Relaxed structures from a DFT study of the Si vacancy at the Si core of the basal 90° Shockley partial in SiC (P63mc)

They can include metastable forms and reference structures, such as a clean host or a free molecule. Learned potentials proposed many of the starting structures, and made any amorphous part.

The defect in the dipole's cell (C448Si447, charge +2), relaxed in r2SCAN:
895
Lattice="19.5304 -20.1947 -1.4829 17.7455 20.1947 1.5496 0 0 12.3107" pbc="T T T"
C 7 -2.979 -0.082
Si 5.321 -2.255 -0.097
C 19.09 -17.963 -0.013
Si 20.898 -17.343 -0.02
C 20.981 -15.451 0
C 15.702 -15.392 0.014
Si 17.479 -14.779 0.012
Si 22.778 -14.831 0.002
C 17.505 -12.893 0.024
C 22.813 -12.927 0.025
Si 15.746 -12.254 0.028
Si 21.044 -12.287 0.025
Si 26.388 -12.327 0.045
C 10.431 -10.41 0.028
C 15.739 -10.382 0.039
C 21.05 -10.393 0.039
C 26.395 -10.41 0.049
Si 13.965 -9.764 0.039
Si 19.273 -9.756 0.042
Si 24.614 -9.764 0.045
C 8.645 -7.95 0.006
Si 10.417 -7.35 0.039
C 31.766 -5.278 0.045
Si 6.926 -4.852 -0.031
Si 28.147 -4.629 0.039
C 33.646 -2.772 0.025
C 28.104 -2.696 0.019
Si 31.851 -2.124 0.027
C 13.94 -7.89 0.053
C 19.248 -7.861 0.056
C 24.604 -7.849 0.054
C 29.961 -7.833 0.053
Si 15.696 -7.249 0.059
Si 21.019 -7.235 0.057
Si 26.384 -7.208 0.055
C 10.408 -5.504 0.062
C 15.645 -5.368 0.079
C 20.968 -5.343 0.069
C 26.361 -5.291 0.06
Si 12.135 -4.813 0.082
Si 17.393 -4.724 0.078
Si 22.736 -4.706 0.07
C 12.081 -2.929 0.127
C 17.285 -2.832 0.095
C 22.638 -2.808 0.082
Si 15.487 -2.216 0.112
Si 20.81 -2.196 0.085
Si 26.238 -2.141 0.064
C 15.273 -0.331 0.138
C 20.63 -0.309 0.096
C 26.035 -0.251 0.085
Si 18.805 0.322 0.101
Si 24.167 0.361 0.082
Si 10.316 -2.406 0.156
Si 13.439 0.28 0.189
C 9.896 -0.573 0.454
C 8.304 -0.56 1.103
Si 7.882 -2.392 1.443
C 2.909 -0.319 1.427
Si 4.748 0.29 1.375
C 4.931 2.18 1.438
Si 6.778 2.762 1.441
Si 18.257 -17.317 1.534
C 23.655 -15.476 1.537
C 18.333 -15.431 1.546
Si 20.118 -14.806 1.545
Si 7.762 -7.348 1.539
C 7.772 -5.494 1.523
C 4.418 -2.876 1.454
Si 2.693 -2.214 1.461
Si 34.623 -2.176 1.548
C 34.827 -0.276 1.52
Si 36.66 0.343 1.522
C 6.82 4.67 1.496
Si 10.427 10.428 1.544
C 15.789 12.319 1.536
C 21.095 12.282 1.537
Si 17.575 12.936 1.533
Si 22.867 12.886 1.537
Si 12.22 12.987 1.537
C 17.623 14.833 1.516
C 22.899 14.763 1.515
Si 14.054 15.508 1.52
Si 19.418 15.453 1.508
C 19.525 17.353 1.48
Si 17.779 17.999 1.488
Si 14.851 -14.745 1.558
C 25.487 -12.955 1.577
C 14.864 -12.873 1.565
C 20.153 -12.91 1.562
Si 18.39 -12.271 1.566
Si 23.712 -12.304 1.569
Si 13.099 -12.249 1.566
C 13.091 -10.391 1.575
C 18.389 -10.387 1.579
C 23.721 -10.4 1.581
Si 11.314 -9.795 1.57
Si 16.616 -9.752 1.581
Si 21.941 -9.76 1.581
Si 27.287 -9.765 1.591
C 11.3 -7.938 1.579
C 16.588 -7.866 1.596
C 21.923 -7.856 1.593
C 27.285 -7.838 1.593
Si 13.052 -7.287 1.593
Si 18.352 -7.238 1.597
Si 23.701 -7.225 1.595
Si 29.067 -7.194 1.591
C 13.017 -5.417 1.617
C 18.296 -5.352 1.613
C 23.661 -5.323 1.605
C 29.062 -5.26 1.586
Si 9.536 -4.915 1.603
Si 14.751 -4.745 1.622
Si 20.055 -4.716 1.611
Si 25.439 -4.672 1.606
Si 30.862 -4.632 1.582
C 14.654 -2.854 1.649
C 19.947 -2.823 1.623
C 25.368 -2.759 1.622
C 30.871 -2.669 1.574
Si 18.136 -2.202 1.632
Si 23.515 -2.177 1.619
Si 28.991 -2.064 1.569
C 17.951 -0.316 1.642
C 23.339 -0.29 1.626
C 28.695 -0.207 1.648
Si 21.49 0.333 1.625
Si 26.864 0.438 1.596
Si 31.476 0.534 1.555
C 10.517 2.084 1.647
C 15.961 2.202 1.636
C 21.299 2.221 1.61
C 26.533 2.298 1.603
C 31.605 2.358 1.565
Si 12.315 2.767 1.642
Si 17.724 2.836 1.62
Si 23.037 2.864 1.6
Si 33.395 2.935 1.557
Si 28.212 3.012 1.573
C 12.246 4.67 1.6
C 17.633 4.724 1.597
C 22.953 4.746 1.585
C 28.205 4.867 1.578
Si 8.63 5.279 1.561
Si 14.03 5.33 1.596
Si 19.396 5.362 1.589
Si 24.694 5.41 1.575
Si 29.962 5.479 1.569
C 8.637 7.211 1.554
C 13.997 7.239 1.575
C 19.349 7.255 1.573
C 24.661 7.282 1.57
C 29.963 7.338 1.577
Si 12.207 7.86 1.568
Si 17.565 7.88 1.572
Si 22.881 7.887 1.57
Si 28.187 7.932 1.573
C 12.205 9.777 1.552
C 17.55 9.773 1.556
C 22.861 9.759 1.559
Si 15.774 10.411 1.552
Si 21.091 10.394 1.554
Si 26.397 10.383 1.566
C 9.551 -3.086 1.667
Si 12.868 -2.257 1.675
Si 16.127 0.31 1.665
C 12.586 -0.375 1.756
Si 10.709 0.186 1.89
Si 7.487 0.205 2.751
C 5.606 -0.362 2.886
Si 6.926 -4.852 3.047
C 6.999 -2.979 2.995
Si 5.319 -2.255 2.98
Si 2.055 0.322 2.975
C 7.684 2.101 2.97
C 2.23 2.212 2.997
Si 4.052 2.822 2.986
Si 5.931 5.324 3.037
Si 22.058 15.422 3.045
C 16.852 17.375 3.03
C 19.097 -17.965 3.07
Si 20.901 -17.343 3.061
C 20.983 -15.451 3.08
C 15.7 -15.407 3.09
Si 17.476 -14.785 3.089
Si 22.779 -14.831 3.081
C 17.504 -12.897 3.101
C 22.814 -12.927 3.103
Si 15.745 -12.257 3.106
Si 21.045 -12.286 3.104
Si 26.389 -12.327 3.123
C 10.43 -10.406 3.106
C 15.738 -10.383 3.117
C 21.051 -10.393 3.118
C 26.395 -10.41 3.127
Si 13.965 -9.763 3.117
Si 19.274 -9.755 3.12
Si 24.615 -9.763 3.123
C 8.644 -7.95 3.084
C 13.941 -7.889 3.131
C 19.249 -7.861 3.134
C 24.606 -7.847 3.132
C 29.964 -7.837 3.13
Si 10.417 -7.35 3.117
Si 15.696 -7.249 3.137
Si 21.02 -7.234 3.135
Si 26.387 -7.206 3.134
C 10.408 -5.504 3.14
C 20.969 -5.341 3.147
C 26.367 -5.287 3.142
C 31.783 -5.3 3.107
Si 22.736 -4.703 3.145
Si 28.157 -4.633 3.136
C 33.688 -2.794 3.091
C 28.133 -2.693 3.147
Si 31.916 -2.145 3.088
C 32.209 -0.24 3.056
Si 34.044 0.379 3.068
Si 29.155 0.606 3.107
C 23.923 2.247 3.142
C 34.211 2.26 3.087
C 29.042 2.412 3.131
Si 9.55 2.688 3.139
Si 20.39 2.846 3.146
Si 25.627 2.936 3.124
Si 30.804 3.005 3.123
C 9.532 4.621 3.117
C 14.949 4.709 3.139
C 20.3 4.731 3.129
C 25.581 4.803 3.112
C 30.826 4.85 3.111
Si 11.327 5.292 3.13
Si 16.723 5.352 3.132
Si 22.052 5.374 3.121
Si 27.315 5.478 3.106
C 11.314 7.216 3.108
C 16.679 7.252 3.113
C 22.009 7.259 3.11
C 27.305 7.332 3.11
Si 9.532 7.855 3.094
Si 14.889 7.873 3.11
Si 20.229 7.88 3.109
Si 25.527 7.913 3.108
C 9.535 9.779 3.082
C 14.881 9.777 3.093
C 20.21 9.765 3.095
C 25.512 9.771 3.104
Si 13.101 10.418 3.087
Si 18.438 10.404 3.091
Si 23.738 10.385 3.096
C 13.113 12.339 3.072
C 18.45 12.302 3.074
C 23.735 12.257 3.081
Si 20.228 12.918 3.072
Si 14.906 12.953 3.07
C 20.274 14.809 3.051
C 14.946 14.858 3.054
Si 16.754 15.472 3.051
C 15.645 -5.368 3.156
Si 12.135 -4.812 3.16
Si 17.393 -4.723 3.155
C 12.081 -2.929 3.205
C 17.285 -2.831 3.172
C 22.636 -2.805 3.155
Si 10.315 -2.406 3.234
Si 15.487 -2.215 3.189
Si 20.81 -2.194 3.159
Si 26.258 -2.116 3.173
C 15.274 -0.331 3.214
C 20.633 -0.308 3.161
C 26.063 -0.219 3.199
Si 18.806 0.322 3.173
Si 24.169 0.369 3.167
C 13.26 2.171 3.192
C 18.638 2.213 3.158
Si 15.036 2.818 3.172
Si 13.44 0.28 3.267
C 9.895 -0.573 3.531
C 8.303 -0.56 4.181
C 4.417 -2.875 4.532
Si 7.882 -2.392 4.521
Si 2.692 -2.214 4.54
C 2.905 -0.318 4.507
Si 4.746 0.29 4.454
C 4.931 2.18 4.516
Si 6.777 2.762 4.519
C 17.972 19.896 4.545
Si 18.251 -17.322 4.614
C 23.655 -15.477 4.616
C 18.331 -15.435 4.624
Si 14.845 -14.754 4.629
Si 20.116 -14.808 4.623
C 14.862 -12.879 4.641
C 20.152 -12.912 4.639
Si 13.099 -12.25 4.643
Si 18.388 -12.274 4.643
Si 23.713 -12.304 4.647
Si 11.314 -9.795 4.649
Si 7.761 -7.348 4.617
C 7.772 -5.494 4.601
C 30.989 -2.773 4.645
Si 34.637 -2.184 4.63
Si 29.208 -2.104 4.621
C 34.844 -0.282 4.617
C 29.759 -0.237 4.563
Si 36.667 0.341 4.61
Si 31.493 0.403 4.638
C 31.615 2.291 4.634
Si 33.387 2.909 4.635
C 6.82 4.67 4.574
C 28.194 4.89 4.642
Si 8.63 5.279 4.638
Si 29.959 5.484 4.648
C 8.637 7.211 4.632
C 24.657 7.29 4.647
Si 12.208 7.859 4.645
Si 17.566 7.879 4.649
Si 22.878 7.889 4.647
C 12.207 9.776 4.628
C 17.551 9.773 4.633
C 22.859 9.761 4.637
Si 10.428 10.425 4.621
Si 15.774 10.41 4.629
Si 21.089 10.395 4.632
Si 26.395 10.384 4.644
C 15.789 12.317 4.612
C 21.094 12.283 4.615
Si 17.575 12.934 4.61
Si 22.866 12.887 4.615
Si 12.226 12.976 4.606
C 17.624 14.831 4.592
C 22.898 14.764 4.593
Si 14.071 15.492 4.593
Si 19.418 15.453 4.585
C 19.527 17.352 4.557
Si 17.782 17.998 4.564
C 25.487 -12.955 4.655
C 13.09 -10.391 4.653
C 18.389 -10.388 4.656
C 23.722 -10.399 4.659
Si 16.616 -9.753 4.659
Si 21.941 -9.76 4.659
Si 27.288 -9.765 4.669
C 11.3 -7.938 4.657
C 16.588 -7.867 4.673
C 21.924 -7.856 4.671
C 27.289 -7.837 4.671
Si 13.052 -7.287 4.671
Si 18.352 -7.238 4.675
Si 23.701 -7.223 4.672
Si 29.073 -7.199 4.671
C 13.017 -5.417 4.695
C 18.296 -5.351 4.69
C 23.66 -5.32 4.682
C 29.085 -5.267 4.666
Si 9.536 -4.915 4.68
Si 14.751 -4.745 4.7
Si 20.055 -4.715 4.688
Si 25.436 -4.668 4.68
Si 30.911 -4.679 4.658
C 9.551 -3.086 4.744
C 14.655 -2.854 4.727
C 19.947 -2.82 4.699
C 25.354 -2.758 4.695
Si 18.137 -2.201 4.709
Si 23.502 -2.173 4.694
C 17.954 -0.315 4.717
C 23.303 -0.285 4.696
Si 16.129 0.311 4.741
Si 21.471 0.336 4.697
C 10.518 2.084 4.725
C 15.961 2.203 4.713
C 21.287 2.223 4.687
C 26.462 2.39 4.688
Si 12.315 2.768 4.72
Si 17.725 2.836 4.697
Si 23.02 2.87 4.676
Si 28.178 3.058 4.655
C 12.246 4.67 4.677
C 17.634 4.724 4.674
C 22.947 4.75 4.663
Si 14.031 5.33 4.673
Si 19.397 5.361 4.667
Si 24.683 5.421 4.65
C 13.998 7.239 4.652
C 19.351 7.254 4.651
C 29.961 7.341 4.653
Si 28.185 7.938 4.65
Si 12.868 -2.257 4.752
C 12.586 -0.375 4.833
Si 26.686 0.55 4.842
Si 10.709 0.186 4.968
Si 7.486 0.205 5.829
Si 28.839 0.569 5.922
C 5.605 -0.362 5.963
C 7.684 2.101 6.048
Si 20.896 -17.345 6.141
Si 6.925 -4.852 6.125
C 6.999 -2.979 6.073
Si 5.319 -2.255 6.059
Si 2.052 0.321 6.059
C 2.23 2.211 6.078
C 29.033 2.405 6.148
Si 4.052 2.822 6.065
Si 5.931 5.324 6.115
C 13.115 12.335 6.15
Si 14.908 12.947 6.149
Si 20.226 12.919 6.15
C 14.952 14.85 6.133
C 20.273 14.809 6.129
Si 22.057 15.422 6.124
Si 16.758 15.468 6.129
C 16.862 17.37 6.109
C 19.089 -17.967 6.153
C 20.98 -15.453 6.158
C 15.691 -15.412 6.164
Si 17.469 -14.79 6.164
Si 22.777 -14.832 6.159
C 17.501 -12.9 6.178
C 22.813 -12.928 6.181
Si 15.743 -12.26 6.181
Si 21.043 -12.287 6.181
Si 26.389 -12.327 6.201
C 10.43 -10.409 6.185
C 15.738 -10.385 6.194
C 21.05 -10.393 6.195
C 26.396 -10.41 6.204
Si 13.965 -9.764 6.195
Si 19.273 -9.756 6.197
Si 24.616 -9.762 6.2
C 8.645 -7.951 6.162
C 13.941 -7.89 6.208
C 19.248 -7.861 6.211
C 24.609 -7.843 6.209
C 29.967 -7.842 6.21
Si 10.417 -7.351 6.195
Si 15.696 -7.249 6.214
Si 21.02 -7.234 6.212
Si 26.391 -7.201 6.21
C 10.408 -5.504 6.218
C 15.645 -5.367 6.234
C 20.967 -5.341 6.224
C 26.374 -5.275 6.214
C 31.796 -5.319 6.2
Si 12.135 -4.813 6.238
Si 17.393 -4.723 6.233
Si 22.734 -4.702 6.223
Si 28.166 -4.614 6.193
C 17.286 -2.83 6.249
C 22.631 -2.802 6.233
C 33.709 -2.808 6.178
C 28.157 -2.625 6.167
Si 20.805 -2.191 6.238
Si 31.947 -2.164 6.181
Si 26.226 -2.115 6.233
C 20.628 -0.304 6.244
C 32.24 -0.266 6.176
Si 34.036 0.362 6.175
C 18.636 2.214 6.238
C 34.209 2.249 6.169
C 23.894 2.252 6.227
Si 9.55 2.688 6.216
Si 15.037 2.818 6.249
Si 20.387 2.847 6.228
Si 25.582 2.979 6.206
Si 30.785 2.974 6.163
C 9.532 4.621 6.195
C 14.95 4.709 6.217
C 20.3 4.732 6.209
C 25.565 4.83 6.2
C 30.823 4.836 6.175
Si 11.327 5.292 6.207
Si 16.724 5.352 6.21
Si 22.051 5.376 6.203
Si 27.309 5.486 6.182
C 11.315 7.216 6.186
C 16.68 7.252 6.191
C 22.01 7.26 6.19
C 27.303 7.336 6.188
Si 9.532 7.854 6.171
Si 14.89 7.872 6.188
Si 20.229 7.881 6.188
Si 25.524 7.914 6.188
C 9.536 9.778 6.16
C 14.882 9.776 6.171
C 20.209 9.765 6.173
C 25.511 9.771 6.183
Si 13.102 10.415 6.165
Si 18.437 10.404 6.17
Si 23.736 10.385 6.175
C 18.448 12.303 6.153
C 23.734 12.258 6.158
C 12.081 -2.929 6.282
Si 10.316 -2.406 6.311
Si 15.487 -2.215 6.266
C 15.275 -0.33 6.291
C 25.869 -0.24 6.318
Si 13.44 0.28 6.344
Si 18.803 0.323 6.252
Si 24.065 0.367 6.264
C 13.261 2.171 6.27
C 9.896 -0.573 6.609
C 8.304 -0.56 7.258
C 29.512 -0.212 7.508
Si 4.747 0.29 7.532
C 4.417 -2.876 7.611
Si 7.882 -2.392 7.598
Si 2.692 -2.215 7.62
C 2.907 -0.319 7.587
C 4.931 2.179 7.595
Si 6.777 2.762 7.597
C 19.526 17.352 7.638
Si 17.781 17.997 7.648
C 17.968 19.895 7.636
Si 18.233 -17.325 7.69
C 23.654 -15.477 7.693
C 18.323 -15.437 7.701
Si 14.842 -14.755 7.703
Si 20.111 -14.81 7.699
C 25.487 -12.955 7.732
C 14.861 -12.88 7.718
C 20.15 -12.913 7.716
Si 13.098 -12.253 7.718
Si 18.387 -12.275 7.719
Si 23.712 -12.304 7.724
C 13.09 -10.394 7.729
C 18.388 -10.389 7.733
C 23.722 -10.399 7.735
Si 11.314 -9.797 7.726
Si 16.616 -9.753 7.735
Si 21.94 -9.761 7.736
Si 27.288 -9.765 7.745
C 11.3 -7.939 7.734
C 21.923 -7.857 7.748
C 27.288 -7.836 7.747
Si 7.762 -7.349 7.695
Si 13.052 -7.288 7.749
Si 23.7 -7.225 7.749
Si 29.071 -7.195 7.743
C 7.772 -5.494 7.678
C 29.077 -5.258 7.733
Si 30.899 -4.669 7.733
C 30.956 -2.755 7.715
Si 34.63 -2.18 7.721
Si 29.159 -2.098 7.689
C 34.824 -0.282 7.726
Si 36.652 0.339 7.704
Si 31.368 0.415 7.659
C 31.584 2.29 7.694
C 26.457 2.382 7.741
Si 33.365 2.901 7.701
Si 28.185 3.04 7.681
C 6.82 4.669 7.652
C 22.946 4.752 7.749
C 28.192 4.876 7.708
Si 8.63 5.279 7.716
Si 19.397 5.362 7.746
Si 24.683 5.423 7.745
Si 29.958 5.475 7.713
C 8.637 7.211 7.71
C 13.999 7.239 7.73
C 19.351 7.255 7.729
C 24.657 7.291 7.733
C 29.96 7.335 7.727
Si 12.209 7.859 7.723
Si 17.566 7.879 7.727
Si 22.878 7.89 7.729
Si 28.185 7.934 7.729
C 12.208 9.776 7.707
C 17.551 9.773 7.712
C 22.859 9.761 7.716
Si 10.428 10.423 7.7
Si 15.774 10.41 7.708
Si 21.089 10.395 7.71
Si 26.396 10.383 7.722
C 15.788 12.317 7.693
C 21.093 12.283 7.693
Si 17.574 12.934 7.69
Si 22.865 12.887 7.693
Si 12.231 12.966 7.692
C 17.623 14.831 7.673
C 22.897 14.763 7.671
Si 14.081 15.483 7.676
Si 19.418 15.453 7.665
C 16.588 -7.867 7.75
Si 18.351 -7.238 7.752
C 13.017 -5.417 7.772
C 18.296 -5.351 7.768
C 23.658 -5.323 7.758
Si 9.536 -4.915 7.758
Si 14.751 -4.745 7.777
Si 20.054 -4.715 7.766
Si 25.434 -4.674 7.757
C 9.551 -3.086 7.822
C 14.655 -2.854 7.804
C 19.945 -2.82 7.778
C 25.348 -2.768 7.765
Si 12.868 -2.257 7.83
Si 18.135 -2.2 7.787
Si 23.493 -2.175 7.775
C 17.951 -0.314 7.797
C 23.271 -0.287 7.809
Si 16.128 0.311 7.82
Si 21.453 0.335 7.794
Si 26.551 0.551 7.849
C 10.518 2.084 7.803
C 15.961 2.203 7.792
C 21.284 2.223 7.774
Si 12.315 2.768 7.797
Si 17.724 2.836 7.777
Si 23.017 2.873 7.768
C 12.246 4.67 7.755
C 17.634 4.724 7.753
Si 14.031 5.329 7.751
C 12.587 -0.375 7.911
Si 10.71 0.186 8.045
Si 7.488 0.204 8.906
C 5.607 -0.363 9.041
Si 28.848 0.588 8.999
Si 5.32 -2.255 9.136
Si 2.053 0.321 9.138
C 7.685 2.101 9.126
Si 4.052 2.822 9.143
C 19.082 -17.966 9.225
Si 20.893 -17.345 9.215
C 20.979 -15.453 9.234
C 15.686 -15.41 9.243
Si 17.466 -14.789 9.241
Si 22.776 -14.832 9.236
C 8.645 -7.951 9.239
Si 6.926 -4.852 9.203
C 7 -2.979 9.151
C 28.126 -2.667 9.233
C 2.229 2.211 9.156
C 34.177 2.251 9.246
C 29.023 2.401 9.197
Si 30.777 2.981 9.226
C 30.819 4.837 9.248
Si 5.931 5.324 9.192
Si 9.532 7.854 9.249
C 9.535 9.777 9.238
Si 13.102 10.415 9.246
Si 18.437 10.404 9.248
C 13.115 12.334 9.236
C 18.448 12.303 9.232
C 23.735 12.257 9.236
Si 14.908 12.949 9.233
Si 20.227 12.918 9.228
C 20.273 14.809 9.208
C 14.951 14.852 9.222
Si 22.057 15.421 9.202
Si 16.756 15.47 9.212
C 16.857 17.372 9.195
C 17.501 -12.9 9.256
C 22.812 -12.928 9.258
Si 15.744 -12.257 9.257
Si 21.043 -12.288 9.258
Si 26.389 -12.327 9.278
C 10.431 -10.412 9.262
C 15.738 -10.384 9.271
C 21.05 -10.394 9.272
C 26.395 -10.41 9.281
Si 13.965 -9.765 9.271
Si 19.273 -9.756 9.274
Si 24.615 -9.763 9.278
C 13.941 -7.89 9.286
C 19.248 -7.862 9.288
C 24.606 -7.847 9.286
C 29.963 -7.836 9.286
Si 10.417 -7.351 9.272
Si 15.696 -7.249 9.292
Si 21.019 -7.235 9.289
Si 26.387 -7.206 9.287
C 10.408 -5.504 9.295
C 15.645 -5.368 9.312
C 20.966 -5.343 9.302
C 26.366 -5.287 9.29
C 31.778 -5.298 9.283
Si 12.135 -4.813 9.315
Si 17.393 -4.723 9.311
Si 22.733 -4.707 9.301
Si 28.154 -4.622 9.267
C 17.286 -2.831 9.328
C 22.629 -2.809 9.313
C 33.666 -2.783 9.259
Si 15.487 -2.215 9.344
Si 20.803 -2.194 9.318
Si 26.234 -2.139 9.295
Si 31.881 -2.135 9.265
C 20.615 -0.308 9.332
C 32.052 -0.23 9.269
Si 18.798 0.322 9.336
Si 33.945 0.372 9.253
C 13.26 2.171 9.348
C 18.635 2.213 9.319
C 23.919 2.249 9.31
Si 9.55 2.688 9.294
Si 15.036 2.817 9.328
Si 20.386 2.848 9.311
Si 25.624 2.945 9.311
C 9.532 4.621 9.273
C 14.949 4.709 9.295
C 20.299 4.732 9.29
C 25.58 4.805 9.285
Si 11.327 5.292 9.285
Si 16.723 5.352 9.288
Si 22.05 5.376 9.285
Si 27.321 5.468 9.261
C 11.315 7.216 9.264
C 16.679 7.252 9.269
C 22.009 7.26 9.27
C 27.307 7.325 9.266
Si 14.89 7.872 9.266
Si 20.228 7.881 9.267
Si 25.529 7.91 9.269
C 14.882 9.776 9.25
C 20.209 9.765 9.252
C 25.514 9.769 9.262
Si 23.738 10.384 9.253
C 12.082 -2.929 9.36
Si 10.316 -2.406 9.389
C 15.274 -0.331 9.37
C 25.967 -0.251 9.394
Si 13.44 0.28 9.422
Si 24.101 0.367 9.351
C 9.896 -0.573 9.686
C 8.305 -0.56 10.336
C 29.024 -0.149 10.645
Si 4.749 0.29 10.609
C 4.419 -2.876 10.688
Si 7.883 -2.392 10.676
Si 2.694 -2.214 10.696
C 2.912 -0.319 10.662
C 4.932 2.179 10.671
Si 6.778 2.762 10.675
C 6.82 4.67 10.729
C 22.898 14.763 10.749
Si 19.417 15.453 10.744
C 19.525 17.353 10.718
Si 17.779 17.998 10.728
C 17.971 19.895 10.716
Si 18.24 -17.32 10.764
C 23.654 -15.477 10.77
C 18.325 -15.433 10.778
Si 20.113 -14.808 10.776
Si 14.853 -14.74 10.785
C 25.487 -12.955 10.81
C 14.867 -12.87 10.797
C 20.151 -12.912 10.794
Si 13.099 -12.252 10.798
Si 18.388 -12.273 10.796
Si 23.712 -12.305 10.801
C 13.09 -10.393 10.808
C 18.389 -10.388 10.81
C 23.721 -10.4 10.813
Si 11.314 -9.796 10.803
Si 16.616 -9.752 10.813
Si 21.94 -9.761 10.814
Si 27.287 -9.765 10.823
C 11.3 -7.938 10.812
C 16.587 -7.867 10.828
C 21.922 -7.858 10.826
C 27.285 -7.838 10.825
Si 7.763 -7.349 10.772
Si 13.052 -7.288 10.826
Si 18.351 -7.238 10.83
Si 23.698 -7.228 10.827
Si 29.066 -7.194 10.821
C 7.773 -5.494 10.756
C 13.017 -5.417 10.85
C 18.296 -5.352 10.846
C 23.657 -5.327 10.836
C 29.063 -5.262 10.811
Si 9.536 -4.915 10.835
Si 20.054 -4.717 10.845
Si 25.433 -4.68 10.834
Si 30.866 -4.638 10.812
C 25.351 -2.774 10.838
C 30.884 -2.695 10.799
Si 34.608 -2.175 10.793
Si 29.041 -2.047 10.784
C 34.795 -0.277 10.779
Si 36.643 0.342 10.768
Si 31.161 0.473 10.795
C 21.294 2.221 10.85
C 26.537 2.301 10.825
C 31.55 2.314 10.78
Si 23.031 2.869 10.847
Si 33.346 2.904 10.779
Si 28.223 3.003 10.781
C 12.246 4.67 10.833
C 17.632 4.724 10.831
C 22.952 4.748 10.825
C 28.208 4.86 10.79
Si 8.63 5.279 10.794
Si 14.031 5.33 10.829
Si 19.396 5.362 10.825
Si 24.693 5.411 10.823
Si 29.964 5.474 10.795
C 8.637 7.211 10.787
C 13.998 7.239 10.808
C 19.349 7.255 10.808
C 24.661 7.283 10.81
C 29.963 7.334 10.805
Si 12.208 7.86 10.802
Si 17.565 7.88 10.805
Si 22.881 7.887 10.806
Si 28.188 7.929 10.807
C 12.206 9.777 10.786
C 17.55 9.773 10.79
C 22.861 9.759 10.793
Si 10.427 10.426 10.777
Si 15.774 10.411 10.787
Si 21.09 10.394 10.788
Si 26.398 10.383 10.8
C 15.788 12.318 10.774
C 21.095 12.282 10.77
Si 17.574 12.935 10.769
Si 22.867 12.886 10.77
Si 12.224 12.978 10.773
C 17.622 14.832 10.753
Si 14.062 15.499 10.755
Si 14.751 -4.745 10.855
C 9.551 -3.086 10.899
C 14.655 -2.854 10.882
C 19.946 -2.822 10.858
Si 12.868 -2.257 10.908
Si 18.136 -2.201 10.867
Si 23.501 -2.183 10.85
C 17.949 -0.316 10.879
C 23.295 -0.296 10.878
Si 16.127 0.31 10.9
Si 21.467 0.333 10.867
Si 26.886 0.453 10.902
C 10.518 2.084 10.88
C 15.96 2.202 10.871
Si 12.315 2.767 10.875
Si 17.723 2.836 10.855
C 12.586 -0.375 10.989
Si 10.71 0.186 11.123
Si 7.488 0.205 11.984
C 5.608 -0.362 12.118
Si 2.055 0.321 12.208
C 7.685 2.101 12.203
C 2.229 2.211 12.229
Si 4.052 2.822 12.218
C 32.038 -0.22 12.306
Si 33.97 0.384 12.306
C 34.179 2.261 12.319
C 29.056 2.557 12.339
Si 30.797 3.009 12.325
C 30.834 4.865 12.338
Si 5.931 5.324 12.269
Si 27.331 5.456 12.34
C 11.314 7.216 12.342
C 16.678 7.252 12.347
C 22.009 7.259 12.345
C 27.311 7.317 12.344
Si 9.532 7.855 12.327
Si 14.889 7.873 12.344
Si 20.228 7.881 12.343
Si 25.533 7.907 12.344
C 9.535 9.779 12.316
C 14.88 9.777 12.328
C 20.21 9.765 12.329
C 25.515 9.767 12.338
Si 13.1 10.419 12.324
Si 18.438 10.404 12.325
Si 23.74 10.383 12.33
C 13.111 12.342 12.313
C 18.45 12.302 12.309
C 23.736 12.256 12.314
Si 20.228 12.918 12.306
Si 14.904 12.955 12.309
C 20.275 14.809 12.285
C 14.942 14.862 12.297
Si 22.059 15.421 12.279
Si 16.75 15.474 12.288
C 16.843 17.378 12.27
C 13.26 2.171 12.426
C 18.638 2.213 12.395
C 23.942 2.242 12.376
Si 9.55 2.688 12.372
Si 15.035 2.818 12.405
Si 20.39 2.846 12.385
Si 25.66 2.912 12.371
C 9.532 4.621 12.35
C 14.948 4.709 12.373
C 20.3 4.731 12.365
C 25.593 4.784 12.353
Si 11.327 5.292 12.363
Si 16.722 5.353 12.366
Si 22.052 5.374 12.36
C 17.972 19.896 13.778
